Relaxed structures from a DFT study of an O vacancy near the interface of HfO2 on Si(001)

They can include metastable forms and reference structures, such as a clean host or a free molecule. Learned potentials proposed many of the starting structures, and made any amorphous part.

A periodic cell (H4Hf39O89Si104, charge -2), relaxed in r2SCAN:
236
Lattice="10.8885 0 0 0 10.8885 0 -0.3885 -0.5417 31.6355" pbc="T T T"
O 1.301 9.312 0.156
O 1.182 4.123 0.262
Si 7.615 8.359 0.386
Si 0.153 10.465 0.411
Si 5.33 10.687 0.427
Si 2.403 3.057 0.547
Si 5.815 4.955 0.732
Si 10.865 5.168 0.661
Si 2.368 8.196 0.71
Si 7.42 3.152 0.75
Si 1.23 1.293 1.69
Si 9.305 9.457 1.692
Si 6.507 1.306 1.848
Si 9.291 4.005 1.928
Si 3.961 4.086 1.941
Si 6.678 6.774 1.907
Si 3.907 9.48 1.895
Si 1.123 6.719 1.994
Si 7.991 -0.051 3.117
Si 2.531 -0.007 3.196
Si 10.707 2.575 3.153
Si 5.259 8.094 3.242
Si 10.598 8.125 3.212
Si 5.192 2.626 3.295
Si 2.569 5.413 3.292
Si 8.033 5.444 3.305
Si 1.131 9.494 4.539
Si 6.645 9.484 4.546
Si 9.336 1.269 4.555
Si 1.17 3.984 4.552
Si 6.608 4.03 4.589
Si 3.853 1.286 4.658
Si 3.892 6.772 4.65
Si 9.359 6.775 4.679
Si 5.267 -0.075 5.936
Si 10.669 -0.069 5.941
Si 7.986 2.647 5.919
Si 10.734 5.367 5.944
Si 2.495 8.131 5.937
Si 2.499 2.659 5.979
Si 5.245 5.382 5.972
Si 7.964 8.133 5.966
Si 1.133 1.289 7.316
Si 6.62 1.291 7.311
Si 3.877 4.019 7.342
Si 9.346 4.012 7.286
Si 1.182 6.734 7.33
Si 6.61 6.757 7.315
Si 3.887 9.462 7.294
Si 9.328 9.47 7.343
Si 2.524 -0.066 8.632
Si 7.989 5.386 8.627
Si 7.962 -0.062 8.697
Si 5.251 2.639 8.675
Si 10.678 2.658 8.668
Si 2.529 5.384 8.708
Si 5.224 8.088 8.661
Si 10.686 8.085 8.68
Si 3.858 1.27 10.027
Si 9.329 1.311 10.049
Si 6.633 4.04 9.997
Si 9.328 6.708 10.043
Si 6.569 9.449 10.041
Si 1.19 9.458 10.013
Si 1.146 4.005 10.058
Si 3.906 6.733 10.07
Si 10.734 -0.049 11.345
Si 5.189 -0.086 11.396
Si 2.512 2.625 11.402
Si 7.972 2.706 11.377
Si 5.275 5.347 11.395
Si 10.686 5.365 11.423
Si 7.914 8.037 11.366
Si 2.533 8.097 11.395
Si 9.33 9.444 12.585
Si 6.517 1.385 12.655
Si 3.909 3.971 12.742
Si 1.17 1.274 12.815
Si 9.327 4.02 12.828
Si 1.229 6.691 12.752
Si 6.597 6.675 12.825
Si 3.859 9.431 12.829
Si 7.951 -0.007 13.778
Si 10.661 8.089 13.933
Si 2.611 5.328 14.111
Si 2.521 -0.066 14.215
Si 5.197 2.621 14.171
Si -0.138 2.687 14.184
Si 7.937 5.32 14.237
Si 5.19 8.002 14.174
Si 6.653 9.553 15.142
Si 9.2 1.276 15.265
Si 9.446 6.724 15.398
Si 1.09 9.366 15.403
Si 1.319 4.003 15.581
Si 6.506 3.959 15.638
Si 3.871 1.281 15.661
Si 3.885 6.606 15.674
Si 8.116 8.32 16.407
Si 10.319 10.579 16.496
Si 1.959 7.568 16.632
Si 5.542 -0.032 16.719
Si 0.333 5.829 16.666
Si 7.66 2.248 16.755
Si 2.695 2.771 17.159
Si 5.038 5.064 17.186
O 9.179 9.472 17.191
O 6.636 1.059 17.348
O 7.021 7.611 17.354
O 3.951 3.865 17.822
H 8.385 2.802 17.929
O 10.604 0.43 17.963
H 2.136 8.009 18.039
O 5.037 9.855 17.961
O -0.031 5.442 18.207
O 5.709 5.707 18.556
Hf 5.992 8.021 18.994
Hf 9.248 10.257 19.249
Hf 1.036 1.458 19.322
O 7.724 9.021 19.402
O 1.725 10.379 19.479
O 3.929 7.935 19.577
O 10.618 2.876 19.719
Hf 3.72 10.054 19.655
O 8.116 0.923 19.866
O 4.362 1.131 19.862
Hf 10.145 4.901 19.939
O 8.604 6.193 19.854
O 6.028 3.053 20.06
Hf 3.997 3.262 20.146
O 10.133 8.799 20.291
Hf 6.864 5.003 20.428
O 2.531 4.656 20.458
O 8.541 3.807 20.62
O 5.505 9.799 20.628
O 10.549 0.439 20.707
Hf 6.275 0.961 20.742
O 6.535 7.169 20.731
O 2.133 2.078 20.918
O 4.857 5.114 21.066
Hf 3.365 6.679 21.12
Hf 8.395 7.897 21.151
Hf 9.256 2.045 21.327
Hf 0.885 9.652 21.435
O 0.382 5.331 21.522
O 1.55 7.712 21.561
O 2.967 10.144 21.59
O 7.653 9.932 21.886
O 7.369 1.971 22.168
O 4.053 2.941 22.22
Hf 1.71 3.866 22.232
O 4.445 7.731 22.328
O 9.176 6.41 22.414
O -0.183 2.866 22.509
O 6.943 4.983 22.488
O 5.276 0.546 22.625
Hf 3.235 0.922 22.707
Hf 5.729 9.171 22.737
O 10.231 8.799 22.85
O 3.064 5.486 22.926
Hf 0.199 6.821 22.981
O 1.111 -0.181 23.223
Hf 5.046 4.571 23.203
O 7.44 8.004 23.24
O 9.27 0.801 23.382
O 2.062 2.309 23.62
Hf 8.654 9.795 23.706
O 0.893 5.092 24.048
Hf 7.871 6.053 24.006
Hf 0.24 1.535 24.056
Hf 6.82 1.534 24.073
O 1.679 7.776 24.334
O 6.015 3.284 24.379
O 6.693 10.403 24.414
O 3.346 -0.198 24.459
O 5.761 6.03 24.508
O 9.973 6.704 24.833
O 5 8.631 24.754
Hf 2.649 6.033 24.944
O 3.695 4.278 25.089
O 8.581 4.462 25.215
Hf 1.693 9.627 25.245
O 0.293 2.91 25.52
O 5.162 1.381 25.602
O 8.869 9.652 25.702
O 0.761 0.454 25.765
O 8.023 1.549 25.757
Hf 10.556 4.853 25.761
O 7.689 7.083 25.838
Hf 4.814 10.316 25.887
Hf 5.713 7.295 26.091
Hf 4.415 3.035 26.411
O 3.7 6.872 26.484
O 1.451 5.709 26.55
Hf 9.451 7.812 26.564
O 0.374 8.772 26.697
Hf 7.84 3.313 26.848
O 3.076 9.547 26.764
O 5.982 4.208 26.9
O 6.252 9.229 27.052
Hf 8.039 -0.118 27.318
Hf 0.514 1.864 27.342
O 2.545 2.722 27.342
O 9.82 3.421 27.346
O 9.93 6.034 27.511
O 4.535 0.34 27.948
O 9.852 0.536 27.852
O 7.133 1.714 28.027
Hf 2.409 6.709 28.134
O 6.154 6.751 28.108
O 8.942 8.937 28.211
O 1.467 0.259 28.536
O 7.87 4.342 28.741
O 3.728 5.297 28.666
Hf -0.041 9.761 28.695
O 4.774 2.963 28.769
Hf 3.147 9.971 28.811
Hf 5.903 4.907 28.896
Hf 10.142 4.66 29.021
O 1.654 8.501 28.982
O 0.569 3.006 29.08
O 6.958 -0.442 29.201
Hf 2.545 3.64 29.167
O 1.255 5.399 29.181
O 4.342 8.4 29.175
Hf 6.34 8.489 29.195
Hf 5.677 1.181 29.297
O 7.464 7.344 30.482
O 10.239 10.261 30.518
O 4.415 -0.072 30.616
O 2.787 2.434 30.742
O 5.378 4.853 30.801
H 7.222 2.274 30.891
O 9.8 5.121 30.91
H 2.633 6.981 31.184
O 6.049 8.988 31.547

A periodic cell (H4Hf39O89Si104, charge +1, net moment 1 μB), relaxed in r2SCAN:
236
Lattice="10.8885 0 0 0 10.8885 0 -0.3885 -0.5417 31.6355" pbc="T T T"
O 1.306 9.317 0.152
O 1.178 4.119 0.268
Si 7.628 8.368 0.367
Si 0.155 10.466 0.387
Si 5.35 10.7 0.407
Si 2.405 3.058 0.518
Si 10.863 5.17 0.636
Si 7.434 3.159 0.724
Si 5.822 4.957 0.707
Si 2.379 8.196 0.673
Si 1.234 1.295 1.662
Si 9.315 9.461 1.676
Si 6.522 1.318 1.831
Si 9.292 4.008 1.909
Si 3.966 4.087 1.914
Si 6.685 6.777 1.883
Si 3.916 9.482 1.859
Si 1.131 6.723 1.96
Si 7.996 -0.045 3.099
Si 10.714 2.578 3.128
Si 2.537 -0.009 3.164
Si 5.265 8.101 3.214
Si 10.611 8.128 3.186
Si 5.201 2.635 3.272
Si 2.572 5.414 3.264
Si 8.034 5.446 3.284
Si 9.34 1.277 4.525
Si 1.173 3.987 4.52
Si 1.139 9.496 4.506
Si 6.648 9.489 4.517
Si 3.858 1.289 4.617
Si 6.611 4.036 4.564
Si 3.896 6.779 4.612
Si 9.366 6.779 4.642
Si 5.27 -0.073 5.915
Si 10.677 -0.068 5.917
Si 2.502 2.663 5.95
Si 7.984 2.656 5.899
Si 5.247 5.385 5.949
Si 10.736 5.368 5.922
Si 2.496 8.138 5.914
Si 7.965 8.137 5.941
Si 1.138 1.297 7.284
Si 6.62 1.297 7.282
Si 3.876 4.021 7.309
Si 9.345 4.019 7.259
Si 1.179 6.741 7.299
Si 6.61 6.761 7.285
Si 3.887 9.467 7.265
Si 9.329 9.473 7.311
Si 2.522 -0.062 8.621
Si 7.984 5.387 8.616
Si 5.225 8.098 8.645
Si 7.962 -0.061 8.682
Si 5.249 2.648 8.662
Si 10.68 2.666 8.651
Si 2.526 5.383 8.693
Si 10.685 8.093 8.666
Si 3.856 1.28 10.007
Si 9.33 1.319 10.02
Si 1.144 4.006 10.037
Si 6.627 4.043 9.979
Si 3.904 6.739 10.04
Si 9.323 6.716 10.02
Si 1.187 9.462 9.991
Si 6.569 9.452 10.02
Si 10.731 -0.042 11.345
Si 5.189 -0.086 11.397
Si 2.51 2.634 11.403
Si 7.975 2.709 11.372
Si 5.268 5.353 11.392
Si 10.677 5.367 11.421
Si 7.907 8.043 11.369
Si 2.53 8.107 11.387
Si 6.522 1.388 12.643
Si 9.327 9.449 12.573
Si 3.901 3.984 12.735
Si 1.212 6.71 12.733
Si 1.166 1.283 12.803
Si 9.319 4.023 12.82
Si 6.586 6.683 12.818
Si 3.852 9.434 12.816
Si 7.951 -0.005 13.809
Si 10.655 8.103 13.959
Si 2.598 5.339 14.13
Si 2.521 -0.063 14.22
Si 5.199 2.637 14.182
Si -0.151 2.693 14.186
Si 7.927 5.323 14.249
Si 5.179 8.012 14.187
Si 6.641 9.552 15.147
Si 9.201 1.289 15.281
Si 9.428 6.727 15.403
Si 1.094 9.374 15.418
Si 3.864 1.3 15.641
Si 1.303 4 15.569
Si 6.506 3.966 15.652
Si 3.868 6.629 15.683
Si 8.094 8.322 16.455
Si 10.312 10.583 16.529
Si 5.527 -0.029 16.742
Si 0.314 5.829 16.7
Si 1.948 7.585 16.669
Si 7.664 2.26 16.791
Si 2.692 2.782 17.172
Si 5.021 5.071 17.214
O 9.167 9.474 17.183
O 6.631 1.065 17.328
O 6.972 7.611 17.346
O 3.928 3.875 17.788
O 5.007 9.859 17.942
O 10.592 0.434 17.972
H 8.381 2.807 17.968
H 2.116 8.001 18.08
O -0.021 5.433 18.223
O 5.683 5.712 18.564
Hf 5.978 8.019 19.046
Hf 9.24 10.258 19.281
Hf 1.021 1.451 19.383
O 7.732 9.006 19.381
O 1.712 10.366 19.471
O 3.92 7.929 19.57
O 10.607 2.88 19.712
Hf 3.705 10.053 19.673
O 4.371 1.125 19.841
O 8.592 6.177 19.831
O 8.113 0.93 19.866
O 6.045 3.051 20.045
Hf 10.134 4.896 19.974
Hf 4.022 3.254 20.221
O 10.14 8.792 20.285
O 2.542 4.639 20.463
Hf 6.875 4.987 20.466
O 5.516 9.772 20.598
O 10.548 0.439 20.714
O 8.55 3.804 20.67
Hf 6.274 0.936 20.751
O 6.541 7.16 20.751
O 2.144 2.073 20.925
O 4.866 5.098 21.088
Hf 3.36 6.666 21.134
Hf 8.41 7.894 21.164
Hf 9.243 2.033 21.366
Hf 0.885 9.63 21.448
O 0.396 5.33 21.524
O 1.555 7.701 21.562
O 2.966 10.133 21.588
O 7.671 9.92 21.858
O 7.346 1.957 22.176
O 4.085 2.909 22.244
Hf 1.704 3.867 22.254
O 4.442 7.728 22.323
O 9.178 6.392 22.393
O -0.179 2.864 22.509
O 6.95 4.96 22.508
O 5.269 0.498 22.616
Hf 3.229 0.889 22.743
Hf 5.74 9.151 22.743
O 10.23 8.787 22.834
O 3.067 5.478 22.926
Hf 0.199 6.814 22.989
O 1.117 -0.186 23.219
Hf 5.051 4.566 23.235
O 7.46 8.003 23.236
O 9.28 0.801 23.356
O 2.064 2.303 23.621
Hf 8.66 9.797 23.706
O 0.895 5.083 24.043
Hf 7.881 6.049 24.011
Hf 0.243 1.527 24.063
Hf 6.809 1.527 24.089
O 1.671 7.77 24.333
O 6.018 3.285 24.421
O 6.715 10.393 24.402
O 3.336 -0.217 24.472
O 5.767 6.036 24.502
O 5.01 8.631 24.744
O 9.969 6.698 24.823
Hf 2.649 6.032 24.946
O 3.697 4.278 25.082
O 8.585 4.457 25.203
Hf 1.686 9.61 25.263
O 0.298 2.902 25.52
O 5.156 1.362 25.579
O 8.035 1.546 25.741
O 8.896 9.65 25.693
O 0.754 0.44 25.764
Hf 10.556 4.841 25.756
O 7.689 7.079 25.835
Hf 4.812 10.304 25.893
Hf 5.712 7.291 26.09
Hf 4.425 3.03 26.396
O 1.447 5.701 26.542
O 3.697 6.873 26.479
Hf 9.445 7.803 26.565
O 0.382 8.751 26.718
Hf 7.836 3.318 26.833
O 3.08 9.529 26.771
O 5.978 4.221 26.893
O 6.262 9.23 27.041
Hf 8.047 -0.111 27.304
Hf 0.517 1.859 27.342
O 2.549 2.723 27.327
O 9.815 3.413 27.339
O 9.929 6.024 27.5
O 4.53 0.344 27.934
O 9.856 0.53 27.85
O 7.123 1.719 27.996
Hf 2.385 6.703 28.121
O 6.158 6.757 28.1
O 8.933 8.932 28.205
O 1.467 0.254 28.535
O 7.865 4.342 28.732
O 3.72 5.311 28.662
Hf -0.037 9.754 28.682
O 4.771 2.972 28.757
Hf 3.152 9.965 28.807
Hf 5.9 4.915 28.877
Hf 10.133 4.653 29.007
O 1.669 8.498 28.995
O 0.571 3.005 29.073
Hf 2.549 3.645 29.142
O 6.966 -0.425 29.19
O 1.245 5.397 29.177
O 4.389 8.443 29.206
Hf 6.376 8.5 29.168
Hf 5.674 1.188 29.269
O 7.484 7.35 30.476
O 10.227 10.259 30.508
O 4.43 -0.037 30.626
O 2.793 2.44 30.728
O 5.369 4.86 30.79
H 7.26 2.278 30.879
O 9.785 5.121 30.903
H 2.645 6.976 31.154
O 6.08 9.009 31.565

A periodic cell (H4Hf39O89Si104, charge +2), relaxed in r2SCAN:
236
Lattice="10.8885 0 0 0 10.8885 0 -0.3885 -0.5417 31.6355" pbc="T T T"
O 1.307 9.322 0.156
O 1.174 4.12 0.277
Si 7.629 8.375 0.367
Si 0.154 10.469 0.382
Si 5.354 10.708 0.405
Si 2.404 3.062 0.515
Si 10.859 5.174 0.632
Si 7.437 3.164 0.72
Si 5.823 4.96 0.702
Si 2.381 8.199 0.666
Si 1.232 1.299 1.656
Si 9.316 9.466 1.675
Si 6.523 1.325 1.83
Si 9.29 4.013 1.908
Si 3.967 4.091 1.91
Si 6.685 6.782 1.879
Si 3.917 9.488 1.852
Si 1.131 6.727 1.953
Si 7.996 -0.04 3.097
Si 10.714 2.582 3.124
Si 2.536 -0.005 3.158
Si 5.264 8.107 3.209
Si 10.611 8.133 3.183
Si 5.201 2.642 3.271
Si 2.571 5.419 3.259
Si 8.032 5.451 3.283
Si 9.34 1.282 4.518
Si 1.172 3.991 4.511
Si 1.139 9.5 4.498
Si 6.647 9.493 4.51
Si 3.857 1.293 4.608
Si 6.61 4.042 4.561
Si 3.895 6.783 4.603
Si 9.366 6.785 4.636
Si 5.268 -0.068 5.912
Si 10.677 -0.064 5.916
Si 2.501 2.668 5.946
Si 7.984 2.66 5.899
Si 5.245 5.391 5.947
Si 10.735 5.372 5.919
Si 2.495 8.143 5.911
Si 7.964 8.143 5.94
Si 1.138 1.302 7.275
Si 6.619 1.3 7.275
Si 3.874 4.026 7.3
Si 9.345 4.022 7.252
Si 1.179 6.745 7.29
Si 6.61 6.766 7.278
Si 3.886 9.471 7.258
Si 9.328 9.478 7.304
Si 2.521 -0.059 8.622
Si 7.983 5.391 8.617
Si 5.225 8.103 8.645
Si 7.959 -0.056 8.684
Si 5.247 2.653 8.661
Si 10.68 2.67 8.651
Si 2.524 5.387 8.693
Si 10.685 8.096 8.667
Si 3.856 1.285 9.999
Si 9.33 1.324 10.014
Si 1.145 4.01 10.031
Si 6.624 4.046 9.973
Si 3.903 6.742 10.032
Si 9.324 6.719 10.014
Si 1.186 9.465 9.986
Si 6.569 9.456 10.015
Si 10.728 -0.039 11.347
Si 5.187 -0.081 11.401
Si 2.509 2.636 11.407
Si 7.974 2.714 11.375
Si 5.265 5.357 11.395
Si 10.676 5.371 11.425
Si 7.906 8.048 11.373
Si 2.529 8.111 11.388
Si 6.52 1.394 12.638
Si 9.329 9.449 12.572
Si 3.9 3.985 12.73
Si 1.215 6.71 12.729
Si 1.164 1.284 12.799
Si 9.319 4.027 12.816
Si 6.586 6.685 12.813
Si 3.85 9.438 12.811
Si 7.952 -0.002 13.82
Si 10.656 8.105 13.966
Si 2.597 5.342 14.137
Si 2.518 -0.061 14.224
Si 5.202 2.643 14.188
Si -0.154 2.696 14.189
Si 5.176 8.014 14.19
Si 7.923 5.326 14.255
Si 6.631 9.557 15.142
Si 9.199 1.297 15.285
Si 9.424 6.728 15.4
Si 1.094 9.377 15.422
Si 3.86 1.308 15.629
Si 1.301 3.998 15.562
Si 6.506 3.972 15.654
Si 3.868 6.634 15.682
Si 8.085 8.327 16.469
Si 10.308 10.586 16.537
Si 0.314 5.833 16.71
Si 1.951 7.592 16.676
Si 5.521 -0.026 16.751
Si 7.663 2.267 16.804
Si 2.689 2.786 17.182
Si 5.017 5.075 17.222
O 9.16 9.476 17.175
O 6.627 1.07 17.32
O 6.954 7.613 17.336
O 3.922 3.879 17.771
O 4.996 9.86 17.933
O 10.587 0.432 17.975
H 8.376 2.811 17.982
H 2.127 8.006 18.085
O -0.017 5.428 18.225
O 5.678 5.714 18.566
Hf 5.976 8.013 19.064
Hf 9.239 10.257 19.292
Hf 1.02 1.447 19.401
O 7.737 8.996 19.372
O 1.71 10.36 19.468
O 3.919 7.923 19.568
O 10.607 2.879 19.707
Hf 3.701 10.048 19.68
O 4.376 1.118 19.839
O 8.589 6.169 19.824
O 8.113 0.929 19.864
O 6.05 3.047 20.039
Hf 10.132 4.891 19.985
Hf 4.031 3.245 20.247
O 10.144 8.786 20.282
O 2.548 4.628 20.466
Hf 6.88 4.977 20.479
O 5.522 9.758 20.587
O 10.549 0.436 20.717
O 8.555 3.799 20.685
Hf 6.275 0.923 20.755
O 6.546 7.153 20.758
O 2.149 2.066 20.931
O 4.871 5.091 21.096
Hf 3.36 6.658 21.14
Hf 8.418 7.89 21.168
Hf 9.241 2.025 21.378
O 0.401 5.327 21.525
Hf 0.886 9.62 21.453
O 1.558 7.695 21.564
O 2.966 10.125 21.589
O 7.68 9.914 21.848
O 7.341 1.949 22.179
O 4.099 2.894 22.255
Hf 1.703 3.863 22.262
O 4.443 7.724 22.322
O 9.18 6.383 22.387
O -0.177 2.86 22.509
O 6.954 4.95 22.515
O 5.267 0.478 22.613
Hf 5.744 9.141 22.747
Hf 3.228 0.875 22.755
O 10.23 8.78 22.828
O 3.069 5.472 22.928
Hf 0.199 6.809 22.992
O 1.119 -0.191 23.219
Hf 5.055 4.561 23.247
O 7.467 8 23.235
O 9.284 0.798 23.35
O 2.066 2.298 23.624
Hf 8.663 9.795 23.707
O 0.896 5.076 24.042
Hf 7.885 6.046 24.013
Hf 0.244 1.522 24.067
Hf 6.807 1.522 24.094
O 1.669 7.765 24.334
O 6.026 3.284 24.435
O 6.723 10.387 24.398
O 3.333 -0.229 24.477
O 5.769 6.035 24.502
O 5.014 8.628 24.742
O 9.967 6.694 24.821
Hf 2.65 6.027 24.949
O 3.7 4.274 25.082
O 8.587 4.453 25.201
Hf 1.684 9.602 25.27
O 0.3 2.897 25.522
O 5.151 1.355 25.57
O 8.039 1.542 25.738
O 8.906 9.647 25.692
O 0.753 0.432 25.765
Hf 10.555 4.835 25.756
O 7.689 7.076 25.835
Hf 4.811 10.298 25.895
Hf 5.712 7.288 26.091
Hf 4.426 3.024 26.397
O 1.446 5.694 26.541
O 3.696 6.871 26.479
Hf 9.444 7.798 26.566
O 0.385 8.741 26.727
Hf 7.833 3.318 26.828
O 3.081 9.521 26.776
O 5.974 4.224 26.894
O 6.266 9.23 27.038
Hf 8.049 -0.11 27.3
Hf 0.517 1.856 27.345
O 2.549 2.721 27.326
O 9.812 3.408 27.338
O 9.928 6.018 27.498
O 4.528 0.346 27.93
O 9.856 0.525 27.851
O 7.118 1.719 27.986
Hf 2.376 6.7 28.118
O 6.158 6.758 28.099
O 8.929 8.927 28.204
O 1.466 0.25 28.537
O 7.863 4.34 28.73
O 3.716 5.316 28.664
Hf -0.037 9.751 28.68
O 4.769 2.974 28.756
Hf 3.153 9.962 28.808
Hf 5.898 4.916 28.873
Hf 10.127 4.648 29.004
O 1.674 8.496 29.002
O 0.57 3.004 29.074
Hf 2.547 3.647 29.138
O 6.969 -0.42 29.188
O 1.239 5.395 29.178
O 4.406 8.459 29.219
Hf 6.389 8.503 29.161
Hf 5.673 1.189 29.262
O 7.489 7.355 30.48
O 10.221 10.258 30.507
O 4.434 -0.024 30.631
O 2.793 2.445 30.728
O 5.367 4.864 30.79
H 7.272 2.28 30.88
O 9.778 5.121 30.902
H 2.649 6.977 31.151
O 6.088 9.019 31.577

A periodic cell (H4Hf39O89Si104, charge -1, net moment 1 μB), relaxed in r2SCAN:
236
Lattice="10.8885 0 0 0 10.8885 0 -0.3885 -0.5417 31.6355" pbc="T T T"
O 1.306 9.313 0.156
O 1.182 4.122 0.267
Si 7.623 8.363 0.381
Si 0.156 10.464 0.404
Si 5.343 10.694 0.421
Si 2.404 3.056 0.539
Si 7.428 3.155 0.744
Si 5.82 4.956 0.724
Si 10.865 5.168 0.653
Si 2.375 8.195 0.698
Si 1.232 1.293 1.684
Si 9.312 9.458 1.691
Si 6.516 1.31 1.848
Si 9.294 4.005 1.926
Si 3.964 4.086 1.933
Si 6.682 6.775 1.901
Si 3.914 9.481 1.882
Si 1.128 6.72 1.983
Si 7.994 -0.05 3.118
Si 2.536 -0.01 3.189
Si 10.711 2.576 3.151
Si 5.264 8.098 3.237
Si 10.607 8.125 3.208
Si 5.198 2.63 3.293
Si 2.571 5.412 3.287
Si 8.035 5.444 3.303
Si 1.174 3.984 4.548
Si 1.137 9.493 4.534
Si 6.648 9.485 4.543
Si 3.856 1.287 4.647
Si 9.338 1.272 4.551
Si 6.611 4.033 4.588
Si 3.895 6.774 4.64
Si 9.364 6.776 4.67
Si 5.27 -0.075 5.935
Si 10.675 -0.071 5.939
Si 7.986 2.651 5.919
Si 10.737 5.366 5.943
Si 2.497 8.133 5.935
Si 2.502 2.659 5.975
Si 5.247 5.381 5.971
Si 7.966 8.134 5.964
Si 1.136 1.291 7.313
Si 6.621 1.293 7.309
Si 3.878 4.019 7.339
Si 9.347 4.014 7.285
Si 1.182 6.737 7.327
Si 6.612 6.758 7.312
Si 3.889 9.463 7.292
Si 9.33 9.47 7.339
Si 2.525 -0.067 8.635
Si 7.989 5.385 8.629
Si 7.964 -0.064 8.696
Si 5.252 2.642 8.678
Si 10.68 2.66 8.668
Si 2.529 5.382 8.709
Si 5.227 8.092 8.662
Si 10.687 8.088 8.681
Si 3.858 1.273 10.028
Si 9.33 1.313 10.045
Si 6.633 4.041 9.998
Si 9.327 6.711 10.042
Si 6.571 9.45 10.041
Si 1.19 9.457 10.013
Si 1.146 4.004 10.058
Si 3.907 6.735 10.066
Si 10.734 -0.047 11.348
Si 5.191 -0.087 11.399
Si 2.513 2.628 11.405
Si 7.974 2.705 11.377
Si 5.275 5.349 11.396
Si 10.684 5.365 11.426
Si 7.913 8.039 11.37
Si 2.534 8.1 11.396
Si 9.329 9.447 12.585
Si 6.521 1.384 12.656
Si 3.908 3.976 12.744
Si 1.169 1.278 12.814
Si 9.324 4.02 12.829
Si 1.221 6.7 12.752
Si 6.593 6.678 12.827
Si 3.859 9.43 12.829
Si 7.952 -0.007 13.787
Si 10.66 8.095 13.941
Si 2.608 5.331 14.117
Si 2.523 -0.066 14.216
Si 5.197 2.627 14.174
Si -0.143 2.688 14.185
Si 7.935 5.321 14.241
Si 5.189 8.007 14.18
Si 6.654 9.552 15.149
Si 9.201 1.278 15.271
Si 9.44 6.726 15.402
Si 1.093 9.369 15.408
Si 1.313 4.003 15.578
Si 6.508 3.958 15.645
Si 3.871 1.286 15.657
Si 3.878 6.616 15.68
Si 8.111 8.319 16.423
Si 10.319 10.58 16.507
Si 1.953 7.575 16.645
Si 5.538 -0.031 16.727
Si 0.324 5.828 16.677
Si 7.663 2.25 16.768
Si 2.699 2.777 17.159
Si 5.034 5.066 17.196
O 9.179 9.473 17.192
O 6.636 1.06 17.346
O 7.008 7.61 17.356
O 3.944 3.869 17.816
H 8.386 2.803 17.943
O 10.604 0.434 17.965
O 5.029 9.855 17.958
H 2.121 8.004 18.056
O -0.026 5.441 18.214
O 5.7 5.708 18.56
Hf 5.987 8.023 19.008
Hf 1.027 1.454 19.346
Hf 9.245 10.257 19.257
O 7.725 9.02 19.398
O 1.718 10.373 19.48
O 3.925 7.933 19.575
O 10.613 2.878 19.72
Hf 3.715 10.054 19.66
O 8.599 6.191 19.847
O 8.116 0.925 19.867
O 4.364 1.131 19.853
Hf 10.141 4.901 19.95
O 6.033 3.053 20.055
Hf 4.006 3.262 20.17
O 10.134 8.798 20.29
Hf 6.867 5 20.438
O 2.533 4.651 20.459
O 8.542 3.808 20.636
O 5.505 9.791 20.62
O 10.548 0.441 20.71
Hf 6.275 0.952 20.742
O 6.535 7.169 20.737
O 2.136 2.077 20.918
O 4.859 5.109 21.073
Hf 3.363 6.675 21.124
Hf 8.398 7.898 21.155
Hf 9.25 2.044 21.339
Hf 0.884 9.644 21.44
O 0.385 5.331 21.523
O 1.55 7.709 21.563
O 2.966 10.142 21.59
O 7.654 9.931 21.879
O 7.359 1.968 22.168
O 4.064 2.931 22.227
Hf 1.707 3.867 22.238
O 4.442 7.73 22.327
O 9.175 6.405 22.407
O -0.183 2.866 22.51
O 6.943 4.979 22.493
O 5.273 0.533 22.623
Hf 3.234 0.912 22.718
Hf 5.73 9.164 22.738
O 10.227 8.796 22.845
O 3.064 5.482 22.926
Hf 0.197 6.819 22.983
O 1.111 -0.186 23.224
Hf 5.048 4.569 23.213
O 7.444 8.005 23.239
O 9.27 0.802 23.373
O 2.061 2.307 23.619
Hf 8.654 9.796 23.705
O 0.892 5.089 24.046
Hf 7.872 6.053 24.007
Hf 0.239 1.532 24.057
Hf 6.815 1.532 24.074
O 1.675 7.773 24.335
O 6.024 3.287 24.39
O 6.695 10.401 24.415
O 3.342 -0.204 24.462
O 5.759 6.033 24.507
O 9.97 6.702 24.83
O 5 8.63 24.751
Hf 2.648 6.03 24.943
O 3.694 4.275 25.087
O 8.58 4.461 25.209
Hf 1.691 9.621 25.249
O 0.292 2.906 25.52
O 5.156 1.379 25.59
O 8.877 9.651 25.698
O 0.757 0.448 25.765
O 8.025 1.547 25.751
Hf 10.552 4.848 25.758
O 7.686 7.081 25.837
Hf 4.816 10.314 25.885
Hf 5.709 7.294 26.091
Hf 4.411 3.031 26.41
O 1.446 5.702 26.546
O 3.695 6.87 26.484
Hf 9.446 7.809 26.563
O 0.376 8.764 26.705
Hf 7.833 3.315 26.837
O 3.079 9.54 26.765
O 5.975 4.212 26.898
O 6.255 9.231 27.048
Hf 8.039 -0.114 27.311
Hf 0.511 1.861 27.342
O 2.541 2.722 27.34
O 9.812 3.416 27.342
O 9.927 6.029 27.506
O 4.532 0.345 27.94
O 9.852 0.531 27.852
O 7.127 1.718 28.014
Hf 2.39 6.701 28.127
O 6.152 6.754 28.107
O 8.936 8.933 28.209
O 1.465 0.255 28.535
O 7.864 4.343 28.735
O 3.718 5.302 28.668
Hf -0.041 9.757 28.689
O 4.769 2.967 28.766
Hf 3.15 9.966 28.803
Hf 5.897 4.91 28.888
Hf 10.129 4.655 29.015
O 1.661 8.497 28.984
O 0.563 3.004 29.079
O 6.961 -0.433 29.195
Hf 2.538 3.64 29.161
O 1.243 5.395 29.18
O 4.369 8.428 29.196
Hf 6.36 8.494 29.185
Hf 5.674 1.184 29.286
O 7.475 7.347 30.483
O 10.236 10.256 30.515
O 4.428 -0.05 30.624
O 2.786 2.435 30.738
O 5.377 4.854 30.798
H 7.236 2.274 30.891
O 9.792 5.117 30.909
H 2.64 6.978 31.175
O 6.067 8.999 31.557
